Relaxed structures: Fm-3m CaS(100) on P-4m2 InGaAs2(001) [zincblende (100)]

2 cells of CaS(100) on 2 of InGaAs2(001), with [010] along [110]; the film is strained by +2.7% and +2.7% in the plane and −0.8% along its normal. The learned potential PET-MAD placed the film on the substrate, for up to three pairs of terminations. DFT then relaxed up to 6 Å on each side of the interface, with the rest of the substrate held and the rest of the film rigid, and the same atoms of each slab alone.

The interface (16 As, 14 Ca, 8 Ga, 8 In and 14 S atoms), relaxed in r2SCAN+rVV10:
60
Lattice="4.1287 4.1287 0 -4.1287 4.1287 0 0 0 56" pbc="T T F"
In 0 0.005 7.581
As 0.001 2.473 7.831
As 0.002 5.793 7.832
Ga -2.065 2.064 9.281
Ga 2.063 2.063 9.282
As -2.076 4.127 10.679
As 2.077 4.128 10.678
In 0 0 12.276
In 0 4.129 12.276
As 0 2.064 13.878
As 0 6.193 13.878
Ga -2.064 2.064 15.241
Ga 2.064 2.064 15.241
As -2.064 4.129 16.604
As 2.064 4.129 16.604
In 0 0 18.205
In 0 4.129 18.205
As 0 2.064 19.807
As 0 6.193 19.807
Ga -2.064 2.064 21.17
Ga 2.064 2.064 21.17
As -2.064 4.129 22.533
As 2.064 4.129 22.533
In 0 0 24.134
In 0 4.129 24.134
As -0.002 2.08 25.735
As -0.002 6.181 25.719
Ga -2.05 6.184 27.104
Ga 2.045 6.184 27.104
As -2.434 4.137 28.506
As 2.428 4.137 28.506
In -0.003 3.971 29.158
S -0.003 2.371 31.464
Ca -2.213 4.318 31.546
Ca 2.207 4.318 31.546
S -0.003 6.239 31.512
Ca -0.003 2.303 34.326
S -2.109 4.322 34.33
S 2.103 4.322 34.33
Ca -0.003 6.345 34.311
S -0.002 2.26 37.136
Ca -2.067 4.324 37.136
Ca 2.062 4.324 37.136
S -0.002 6.389 37.136
Ca -0.002 2.26 39.955
S -2.067 4.324 39.955
S 2.062 4.324 39.955
Ca -0.002 6.389 39.955
S -0.002 2.26 42.775
Ca -2.067 4.324 42.775
Ca 2.062 4.324 42.775
S -0.002 6.389 42.775
Ca 0 2.26 45.61
S -2.068 4.324 45.575
S 2.06 4.324 45.575
Ca 0 6.389 45.61
Ca -2.064 4.321 48.337
Ca 2.064 4.321 48.337
S -0.001 2.258 48.421
S -0.001 6.387 48.421

The strained slab of Fm-3m CaS(100) alone (14 Ca and 14 S atoms), relaxed in r2SCAN+rVV10:
28
Lattice="4.1287 4.1287 0 -4.1287 4.1287 0 0 0 30.24" pbc="T T F"
S 0 2.27 6.653
Ca -2.065 4.333 6.74
Ca 2.065 4.33 6.739
S 0 6.399 6.655
Ca -0.003 2.272 9.467
S -2.068 4.335 9.499
S 2.062 4.335 9.498
Ca -0.001 6.397 9.467
S -0.001 2.272 12.302
Ca -2.066 4.336 12.302
Ca 2.063 4.336 12.302
S -0.001 6.4 12.302
Ca -0.001 2.272 15.121
S -2.066 4.336 15.121
S 2.063 4.336 15.121
Ca -0.001 6.4 15.121
S -0.001 2.272 17.941
Ca -2.066 4.336 17.941
Ca 2.063 4.336 17.941
S -0.001 6.4 17.941
S -2.067 4.335 20.741
S 2.061 4.335 20.741
Ca 0.002 2.272 20.775
Ca 0.001 6.401 20.775
Ca -2.063 4.333 23.503
Ca 2.065 4.333 23.503
S 0 2.27 23.587
S 0 6.399 23.587

The interface (16 As, 14 Ca, 8 Ga, 8 In and 14 S atoms), relaxed in r2SCAN+rVV10:
60
Lattice="4.1287 4.1287 0 -4.1287 4.1287 0 0 0 56" pbc="T T F"
As -2.066 3.893 7.543
As 2.061 4.356 7.542
Ga -2.064 6.188 7.511
In -0.003 4.122 9.233
In -0.003 8.253 9.23
As -0.003 2.058 10.851
As 0.005 6.189 10.851
Ga -2.064 2.064 12.204
Ga 2.064 2.064 12.204
As -2.064 4.129 13.567
As 2.064 4.129 13.567
In 0 0 15.169
In 0 4.129 15.169
As 0 2.064 16.771
As 0 6.193 16.771
Ga -2.064 2.064 18.133
Ga 2.064 2.064 18.133
As -2.064 4.129 19.496
As 2.064 4.129 19.496
In 0 0 21.098
In 0 4.129 21.098
As 0 2.064 22.7
As 0 6.193 22.7
Ga -2.064 2.064 24.062
Ga 2.064 2.064 24.062
As -2.064 4.129 25.401
As 2.064 4.13 25.437
In -0.031 4.063 27.019
In 0.031 8.191 27.018
As 0.207 2.027 28.657
As -0.208 6.156 28.657
Ga 2.063 5.853 29.225
S 2.064 4.748 31.455
Ca 0.084 2.614 31.601
Ca -0.083 6.743 31.601
S -2.064 4.581 31.658
S 0.029 2.618 34.4
Ca -2.063 4.659 34.389
Ca 2.066 4.715 34.404
S -0.027 6.747 34.4
Ca 0.001 2.619 37.21
S -2.063 4.684 37.21
S 2.066 4.684 37.21
Ca 0.001 6.748 37.21
S 0.001 2.619 40.029
Ca -2.063 4.684 40.029
Ca 2.066 4.684 40.029
S 0.001 6.748 40.029
Ca 0.001 2.619 42.849
S -2.063 4.684 42.849
S 2.066 4.684 42.849
Ca 0.001 6.748 42.849
S 0 2.619 45.649
S 0 6.747 45.649
Ca -2.06 4.684 45.683
Ca 2.069 4.684 45.683
Ca 0.004 2.616 48.411
Ca 0.004 6.745 48.411
S -2.061 4.682 48.495
S 2.068 4.682 48.495
